Relaxed structures: Pnma Ru2Si(001) on Pbcm CaNb2O4(010)

3 cells of Ru2Si(001) on 2 of CaNb2O4(010), with [100] along [100]; the film is strained by −2.9% and −4.0% in the plane and +4.3% along its normal. The learned potential PET-MAD placed the film on the substrate, for up to three pairs of terminations. DFT then relaxed up to 6 Å on each side of the interface, with the rest of the substrate held and the rest of the film rigid, and the same atoms of each slab alone.

The interface (16 Ca, 32 Nb, 64 O, 48 Ru and 24 Si atoms), relaxed in r2SCAN+rVV10:
184
Lattice="5.0485 0 0 0 11.6616 0 0 0 53.76" pbc="T T F"
Ca 0.886 4.374 7.273
Ca 0.886 10.204 7.273
O 0.046 0.007 8.633
O 0.048 2.904 8.633
O 2.581 4.37 8.617
O 0.046 5.837 8.633
O 0.048 8.734 8.633
O 2.581 10.201 8.617
O 2.55 1.453 8.702
O 2.55 7.284 8.702
Nb 4.227 1.455 9.921
Nb 4.24 4.37 9.913
Nb 4.227 7.286 9.921
Nb 4.24 10.201 9.913
Nb 1.738 0.007 9.953
Nb 1.739 2.902 9.952
Nb 1.738 5.838 9.953
Nb 1.739 8.733 9.952
O 2.591 1.455 11.244
O 2.572 4.371 11.222
O 2.591 7.286 11.244
O 2.572 10.202 11.222
O 0.025 2.923 11.263
O 0.023 5.822 11.264
O 0.025 8.754 11.263
O 0.023 11.653 11.264
Ca 0.966 1.458 12.851
Ca 4.082 4.373 12.937
Ca 0.966 7.288 12.851
Ca 4.082 10.204 12.937
O 5.01 0.027 14.53
O 5.01 2.888 14.53
O 5.01 5.858 14.53
O 5.01 8.719 14.53
O 2.457 1.458 14.597
O 2.487 4.373 14.555
O 2.457 7.288 14.597
O 2.487 10.204 14.555
Nb 0.804 4.373 15.819
Nb 0.804 10.204 15.819
Nb 3.311 0 15.864
Nb 0.804 1.458 15.908
Nb 3.311 2.915 15.864
Nb 3.311 5.831 15.864
Nb 0.804 7.288 15.908
Nb 3.311 8.746 15.864
O 2.457 4.373 17.13
O 2.457 10.204 17.13
O 2.487 1.458 17.172
O 5.01 2.943 17.197
O 5.01 5.804 17.197
O 2.487 7.288 17.172
O 5.01 8.773 17.197
O 5.01 11.634 17.197
Ca 4.082 1.458 18.791
Ca 4.082 7.288 18.791
Ca 0.966 4.373 18.876
Ca 0.966 10.204 18.876
O 0.039 0.027 20.47
O 2.592 1.458 20.537
O 0.039 2.888 20.47
O 2.561 4.373 20.495
O 0.039 5.858 20.47
O 2.592 7.288 20.537
O 0.039 8.719 20.47
O 2.561 10.204 20.495
Nb 1.738 0 21.803
Nb 4.245 1.458 21.848
Nb 1.738 2.915 21.803
Nb 4.245 4.373 21.759
Nb 1.738 5.831 21.803
Nb 4.245 7.288 21.848
Nb 1.738 8.746 21.803
Nb 4.245 10.204 21.759
O 2.561 1.458 23.112
O 0.039 2.943 23.137
O 2.592 4.373 23.07
O 0.039 5.804 23.137
O 2.561 7.288 23.112
O 0.039 8.773 23.137
O 2.592 10.204 23.07
O 0.039 11.634 23.137
Ca 0.966 1.458 24.73
Ca 0.966 7.288 24.73
Ca 4.082 4.373 24.816
Ca 4.082 10.204 24.816
O 5.007 0.002 26.424
O 5.024 2.881 26.363
O 2.448 4.375 26.38
O 5.005 5.848 26.375
O 5.013 8.73 26.41
O 2.432 1.408 26.46
O 2.447 7.291 26.451
O 2.484 10.204 26.457
Nb 3.303 2.899 27.625
Nb 0.79 4.372 27.7
Nb 3.295 5.815 27.683
Nb 3.304 8.738 27.723
Nb 0.78 1.445 27.783
Nb 0.792 7.273 27.752
Nb 0.816 10.193 27.764
Nb 3.319 11.66 27.771
O 2.491 4.329 28.93
O 2.482 10.175 28.948
O 2.502 1.529 28.987
O 4.941 2.939 28.952
O 4.962 5.815 28.973
O 2.491 7.256 28.986
O 4.97 8.696 29.001
O 4.994 11.652 28.961
Ca 3.348 2.998 30.597
Ca 4.097 7.223 30.564
Ru 0.62 1.235 32.6
Ru 0.654 5.073 32.61
Ru 0.645 9.014 32.626
Si 3.272 1.14 32.907
Si 3.269 5.123 32.874
Si 3.283 9.058 32.883
Ru 1.961 3.119 33.643
Ru 1.937 7.086 33.604
Ru 1.941 10.945 33.68
Ru 4.438 3.166 34.113
Ru 4.436 7.048 34.111
Ru 4.45 10.936 34.163
Si 0.482 1.23 35.027
Si 0.468 5.107 35.026
Si 0.476 8.984 35.046
Ru 2.92 5.109 35.334
Ru 2.929 8.99 35.349
Ru 2.932 1.218 35.366
Ru 1.164 3.166 36.207
Ru 1.168 7.045 36.199
Ru 1.175 10.94 36.221
Si 3.591 3.171 36.615
Si 3.594 7.043 36.613
Si 3.6 10.931 36.629
Ru 4.709 1.222 37.48
Ru 4.706 5.105 37.474
Ru 4.707 8.988 37.48
Ru 2.184 1.224 37.969
Ru 2.184 5.111 37.969
Ru 2.184 8.998 37.969
Si 1.057 3.153 38.829
Si 1.057 7.041 38.829
Si 1.057 10.928 38.829
Ru 3.687 3.166 39.189
Ru 3.687 7.053 39.189
Ru 3.687 10.94 39.189
Ru 0.414 1.206 40.1
Ru 0.414 5.093 40.1
Ru 0.414 8.98 40.1
Si 3.043 1.218 40.456
Si 3.043 5.105 40.456
Si 3.043 8.992 40.456
Ru 1.917 3.15 41.318
Ru 1.917 7.038 41.318
Ru 1.917 10.925 41.318
Ru 4.44 3.151 41.803
Ru 4.44 7.038 41.803
Ru 4.44 10.925 41.803
Si 0.52 1.207 42.654
Si 0.52 5.094 42.654
Si 0.52 8.981 42.654
Ru 2.928 1.205 43.06
Ru 2.928 5.092 43.06
Ru 2.928 8.979 43.06
Ru 1.167 3.15 43.924
Ru 1.167 7.037 43.924
Ru 1.167 10.924 43.924
Si 3.631 3.15 44.212
Si 3.631 7.037 44.212
Si 3.631 10.924 44.212
Ru 4.744 1.209 45.157
Ru 4.744 5.096 45.157
Ru 4.744 8.983 45.157
Ru 2.182 1.204 45.65
Ru 2.182 5.091 45.65
Ru 2.182 8.979 45.65
Si 0.767 3.149 46.41
Si 0.767 7.036 46.41
Si 0.767 10.924 46.41
Ru 3.408 3.15 46.569
Ru 3.408 7.038 46.569
Ru 3.408 10.925 46.569

The strained slab of Pnma Ru2Si(001) alone (48 Ru and 24 Si atoms), relaxed in r2SCAN+rVV10:
72
Lattice="5.0485 0 0 0 11.6616 0 0 0 26.88" pbc="T T F"
Ru 4.405 2.175 6.457
Ru 4.405 6.062 6.457
Ru 4.405 9.949 6.457
Si 1.771 2.175 6.638
Si 1.771 6.063 6.638
Si 1.771 9.95 6.638
Ru 3.102 0.232 7.453
Ru 3.102 4.119 7.453
Ru 3.102 8.006 7.453
Ru 0.628 0.232 7.916
Ru 0.628 4.119 7.916
Ru 0.628 8.006 7.916
Si 4.615 2.176 8.853
Si 4.615 6.063 8.853
Si 4.615 9.95 8.853
Ru 2.15 2.175 9.14
Ru 2.15 6.062 9.14
Ru 2.15 9.949 9.14
Ru 3.898 0.232 10.002
Ru 3.898 4.119 10.002
Ru 3.898 8.007 10.002
Si 1.476 0.23 10.409
Si 1.476 4.118 10.409
Si 1.476 8.005 10.409
Ru 0.377 2.174 11.272
Ru 0.377 6.061 11.272
Ru 0.377 9.948 11.272
Ru 2.897 2.18 11.765
Ru 2.897 6.067 11.765
Ru 2.897 9.954 11.765
Si 4.025 0.222 12.626
Si 4.025 4.109 12.626
Si 4.025 7.996 12.626
Ru 1.394 0.234 12.986
Ru 1.394 4.122 12.986
Ru 1.394 8.009 12.986
Ru 4.667 2.161 13.896
Ru 4.667 6.049 13.896
Ru 4.667 9.936 13.896
Si 2.038 2.174 14.253
Si 2.038 6.061 14.253
Si 2.038 9.948 14.253
Ru 3.164 0.219 15.115
Ru 3.164 4.106 15.115
Ru 3.164 7.993 15.115
Ru 0.641 0.22 15.6
Ru 0.641 4.107 15.6
Ru 0.641 7.994 15.6
Si 4.561 2.163 16.451
Si 4.561 6.05 16.451
Si 4.561 9.937 16.451
Ru 2.153 2.161 16.857
Ru 2.153 6.048 16.857
Ru 2.153 9.935 16.857
Ru 3.914 0.218 17.721
Ru 3.914 4.105 17.721
Ru 3.914 7.993 17.721
Si 1.45 0.218 18.009
Si 1.45 4.106 18.009
Si 1.45 7.993 18.009
Ru 0.337 2.164 18.953
Ru 0.337 6.052 18.953
Ru 0.337 9.939 18.953
Ru 2.899 2.16 19.447
Ru 2.899 6.047 19.447
Ru 2.899 9.934 19.447
Si 4.315 0.218 20.207
Si 4.315 4.105 20.207
Si 4.315 7.992 20.207
Ru 1.673 0.219 20.366
Ru 1.673 4.106 20.366
Ru 1.673 7.993 20.366

The interface (16 Ca, 32 Nb, 64 O, 48 Ru and 24 Si atoms), relaxed in r2SCAN+rVV10:
184
Lattice="5.0485 0 0 0 11.6616 0 0 0 53.76" pbc="T T F"
Ca 4.236 1.464 7.212
Ca 4.236 7.295 7.212
O 0.015 0.055 8.725
O 2.597 1.456 8.719
O 0.018 2.857 8.728
O 2.575 4.369 8.717
O 0.015 5.886 8.725
O 2.597 7.287 8.719
O 0.018 8.688 8.728
O 2.575 10.199 8.717
Nb 4.239 4.371 9.942
Nb 4.239 10.202 9.942
Nb 1.731 2.927 9.977
Nb 1.731 5.815 9.975
Nb 1.731 8.758 9.977
Nb 1.731 11.646 9.975
Nb 4.232 1.456 10.1
Nb 4.232 7.287 10.1
O 2.583 4.372 11.249
O 2.583 10.203 11.249
O 2.532 1.456 11.302
O 0.043 2.955 11.343
O 0.044 5.791 11.342
O 2.532 7.287 11.302
O 0.043 8.786 11.343
O 0.044 11.622 11.342
Ca 0.966 1.458 12.919
Ca 0.966 7.288 12.919
Ca 4.082 4.373 13.005
Ca 4.082 10.204 13.005
O 5.01 0.027 14.599
O 5.01 2.888 14.599
O 2.487 4.373 14.623
O 5.01 5.858 14.599
O 5.01 8.719 14.599
O 2.487 10.204 14.623
O 2.457 1.458 14.666
O 2.457 7.288 14.666
Nb 3.311 0 15.932
Nb 3.311 2.915 15.932
Nb 0.804 4.373 15.888
Nb 3.311 5.831 15.932
Nb 3.311 8.746 15.932
Nb 0.804 10.204 15.888
Nb 0.804 1.458 15.977
Nb 0.804 7.288 15.977
O 2.487 1.458 17.241
O 2.457 4.373 17.198
O 2.487 7.288 17.241
O 2.457 10.204 17.198
O 5.01 2.943 17.266
O 5.01 5.804 17.266
O 5.01 8.773 17.266
O 5.01 11.634 17.266
Ca 4.082 1.458 18.859
Ca 0.966 4.373 18.945
Ca 4.082 7.288 18.859
Ca 0.966 10.204 18.945
O 0.039 0.027 20.539
O 0.039 2.888 20.539
O 0.039 5.858 20.539
O 0.039 8.719 20.539
O 2.592 1.458 20.606
O 2.561 4.373 20.563
O 2.592 7.288 20.606
O 2.561 10.204 20.563
Nb 4.245 4.373 21.828
Nb 4.245 10.204 21.828
Nb 1.738 0 21.872
Nb 4.245 1.458 21.917
Nb 1.738 2.915 21.872
Nb 1.738 5.831 21.872
Nb 4.245 7.288 21.917
Nb 1.738 8.746 21.872
O 2.592 4.373 23.138
O 2.592 10.204 23.138
O 2.561 1.458 23.181
O 0.039 2.943 23.206
O 0.039 5.804 23.206
O 2.561 7.288 23.181
O 0.039 8.773 23.206
O 0.039 11.634 23.206
Ca 0.966 1.458 24.799
Ca 0.966 7.288 24.799
Ca 4.082 4.373 24.885
Ca 4.082 10.204 24.885
O 5.001 2.887 26.425
O 5.026 0.015 26.454
O 2.462 1.46 26.52
O 2.516 4.381 26.483
O 5.013 5.875 26.455
O 5.017 8.725 26.482
O 2.51 10.197 26.522
O 2.457 7.298 26.556
Nb 0.825 4.371 27.69
Nb 3.338 0.019 27.786
Nb 0.791 1.474 27.803
Nb 3.312 2.905 27.792
Nb 3.328 5.846 27.814
Nb 3.329 8.736 27.845
Nb 0.826 10.195 27.775
Nb 0.809 7.293 27.872
O 5.027 0.002 29.048
O 5.029 2.971 29.013
O 2.445 4.36 29.022
O 5.04 5.742 29.038
O 2.496 7.269 29.044
O 5.017 8.784 29.017
O 2.473 1.453 29.065
O 2.476 10.257 29.059
Ca 1.622 0.026 30.62
Ca 0.877 4.293 30.679
Ru 4.371 2.138 32.682
Ru 4.376 6.086 32.711
Ru 4.407 9.96 32.675
Si 1.757 2.18 32.936
Si 1.746 6.126 32.954
Si 1.759 9.871 32.971
Ru 3.072 0.185 33.71
Ru 3.098 4.146 33.667
Ru 3.091 8.016 33.752
Ru 0.597 0.231 34.18
Ru 0.6 4.112 34.179
Ru 0.587 8.004 34.232
Si 4.567 2.172 35.096
Si 4.563 6.049 35.121
Si 4.553 9.957 35.098
Ru 2.114 2.173 35.402
Ru 2.107 6.055 35.417
Ru 2.101 9.947 35.435
Ru 3.871 0.232 36.275
Ru 3.866 4.11 36.267
Ru 3.861 8.006 36.289
Si 1.445 0.237 36.685
Si 1.442 4.109 36.68
Si 1.438 7.997 36.698
Ru 0.329 2.171 37.543
Ru 0.328 6.054 37.549
Ru 0.327 9.948 37.549
Ru 2.851 2.176 38.037
Ru 2.851 6.064 38.037
Ru 2.851 9.951 38.037
Si 3.978 0.219 38.898
Si 3.978 4.106 38.898
Si 3.978 7.993 38.898
Ru 1.347 0.231 39.258
Ru 1.347 4.119 39.258
Ru 1.347 8.006 39.258
Ru 4.621 2.158 40.168
Ru 4.621 6.045 40.168
Ru 4.621 9.933 40.168
Si 1.992 2.171 40.525
Si 1.992 6.058 40.525
Si 1.992 9.945 40.525
Ru 3.118 0.216 41.387
Ru 3.118 4.103 41.387
Ru 3.118 7.99 41.387
Ru 0.595 0.216 41.872
Ru 0.595 4.104 41.872
Ru 0.595 7.991 41.872
Si 4.514 2.159 42.723
Si 4.514 6.047 42.723
Si 4.514 9.934 42.723
Ru 2.106 2.158 43.129
Ru 2.106 6.045 43.129
Ru 2.106 9.932 43.129
Ru 3.868 0.215 43.993
Ru 3.868 4.102 43.993
Ru 3.868 7.989 43.993
Si 1.404 0.215 44.281
Si 1.404 4.103 44.281
Si 1.404 7.99 44.281
Ru 0.291 2.161 45.225
Ru 0.291 6.048 45.225
Ru 0.291 9.936 45.225
Ru 2.853 2.157 45.719
Ru 2.853 6.044 45.719
Ru 2.853 9.931 45.719
Si 4.268 0.215 46.479
Si 4.268 4.102 46.479
Si 4.268 7.989 46.479
Ru 1.627 0.216 46.638
Ru 1.627 4.103 46.638
Ru 1.627 7.99 46.638
